Relaxed crystal structures

Hf3Te5S (P3m1), relaxed in r2SCAN:
{"group": "P3m1", "cell": {"a": 3.934, "c": 20.679}, "sites": [["Hf", "1a", 0, 0, 0], ["Hf", "1a", 0, 0, 0.3114], ["Hf", "1a", 0, 0, 0.6527], ["S", "1b", "1/3", "2/3", 0.0588], ["Te", "1b", "1/3", "2/3", 0.3968], ["Te", "1b", "1/3", "2/3", 0.738], ["Te", "1c", "2/3", "1/3", 0.226], ["Te", "1c", "2/3", "1/3", 0.5672], ["Te", "1c", "2/3", "1/3", 0.9118]]}

HfTeS (P-3m1), relaxed in r2SCAN:
{"group": "P-3m1", "cell": {"a": 3.795, "c": 13.267}, "sites": [["Hf", "1a", 0, 0, 0], ["Hf", "1b", 0, 0, 0.5], ["S", "2d", "1/3", "2/3", 0.1027], ["Te", "2d", "1/3", "2/3", 0.6377]]}

Hf6Te2S (P-3m1), relaxed in r2SCAN:
{"group": "P-3m1", "cell": {"a": 3.502, "c": 18.613}, "sites": [["S", "1a", 0, 0, 0], ["Hf", "2d", "1/3", "2/3", 0.0905], ["Hf", "2d", "1/3", "2/3", 0.7869], ["Hf", "2d", "1/3", "2/3", 0.5609], ["Te", "2c", 0, 0, 0.3257]]}

Hf2S (P-3m1), no spin, relaxed in r2SCAN:
{"group": "P-3m1", "cell": {"a": 3.425, "c": 5.687}, "sites": [["S", "1a", 0, 0, 0], ["Hf", "2d", "1/3", "2/3", 0.2944]]}

Hf6Po2S (P-3m1), relaxed in r2SCAN:
{"group": "P-3m1", "cell": {"a": 3.539, "c": 18.905}, "sites": [["S", "1a", 0, 0, 0], ["Hf", "2d", "1/3", "2/3", 0.0881], ["Hf", "2d", "1/3", "2/3", 0.7925], ["Hf", "2d", "1/3", "2/3", 0.559], ["Po", "2c", 0, 0, 0.3239]]}

Hf6Te3S (P4mm), relaxed in PBEsol:
{"group": "P4mm", "cell": {"a": 3.606, "c": 17.202}, "sites": [["Hf", "1a", 0, 0, 0], ["Hf", "1b", 0.5, 0.5, 0.1103], ["Hf", "1b", 0.5, 0.5, 0.9037], ["S", "1a", 0, 0, 0.1504], ["Te", "1a", 0, 0, 0.8245], ["Hf", "1b", 0.5, 0.5, 0.4762], ["Hf", "1a", 0, 0, 0.3772], ["Hf", "1a", 0, 0, 0.5762], ["Te", "1b", 0.5, 0.5, 0.2975], ["Te", "1b", 0.5, 0.5, 0.6538]]}

Hf4TeS (P63/mmc), relaxed in r2SCAN:
{"group": "P6_3/mmc", "cell": {"a": 3.479, "c": 24.359}, "sites": [["S", "2a", 0, 0, 0], ["Te", "2b", 0, 0, 0.25], ["Hf", "4f", "1/3", "2/3", 0.0697], ["Hf", "4f", "1/3", "2/3", 0.8366]]}

Hf7Te2S (R-3m), relaxed in r2SCAN:
{"group": "R-3m", "cell": {"a": 3.464, "c": 63.658}, "sites": [["S", "3a", 0, 0, 0], ["Hf", "3b", 0, 0, 0.5], ["Hf", "6c", 0, 0, 0.3602], ["Hf", "6c", 0, 0, 0.7294], ["Hf", "6c", 0, 0, 0.7958], ["Te", "6c", 0, 0, 0.0958]]}

Hf6Se2S (P-3m1), relaxed in r2SCAN:
{"group": "P-3m1", "cell": {"a": 3.43, "c": 17.917}, "sites": [["S", "1a", 0, 0, 0], ["Hf", "2d", "1/3", "2/3", 0.0952], ["Hf", "2d", "1/3", "2/3", 0.7759], ["Hf", "2d", "1/3", "2/3", 0.564], ["Se", "2c", 0, 0, 0.3297]]}

Hf6Se2S (P-3m1), no spin, relaxed in r2SCAN:
{"group": "P-3m1", "cell": {"a": 3.453, "c": 17.723}, "sites": [["S", "1a", 0, 0, 0], ["Hf", "2d", "1/3", "2/3", 0.0945], ["Hf", "2d", "1/3", "2/3", 0.7757], ["Hf", "2d", "1/3", "2/3", 0.4359], ["Se", "2c", 0, 0, 0.33]]}

Hf4TeS (P-3m1), no spin, relaxed in r2SCAN:
{"group": "P-3m1", "cell": {"a": 3.483, "c": 24.272}, "sites": [["Hf", "2d", "1/3", "2/3", 0.0477], ["S", "2c", 0, 0, 0.1159], ["Hf", "2d", "1/3", "2/3", 0.8151], ["Hf", "2d", "1/3", "2/3", 0.2794], ["Te", "2c", 0, 0, 0.366], ["Hf", "2d", "1/3", "2/3", 0.4531]]}

Hf4TeS (P-3m1), relaxed in r2SCAN:
{"group": "P-3m1", "cell": {"a": 3.483, "c": 24.275}, "sites": [["Hf", "2d", "1/3", "2/3", 0.0477], ["S", "2c", 0, 0, 0.116], ["Hf", "2d", "1/3", "2/3", 0.815], ["Hf", "2d", "1/3", "2/3", 0.2795], ["Te", "2c", 0, 0, 0.366], ["Hf", "2d", "1/3", "2/3", 0.4531]]}
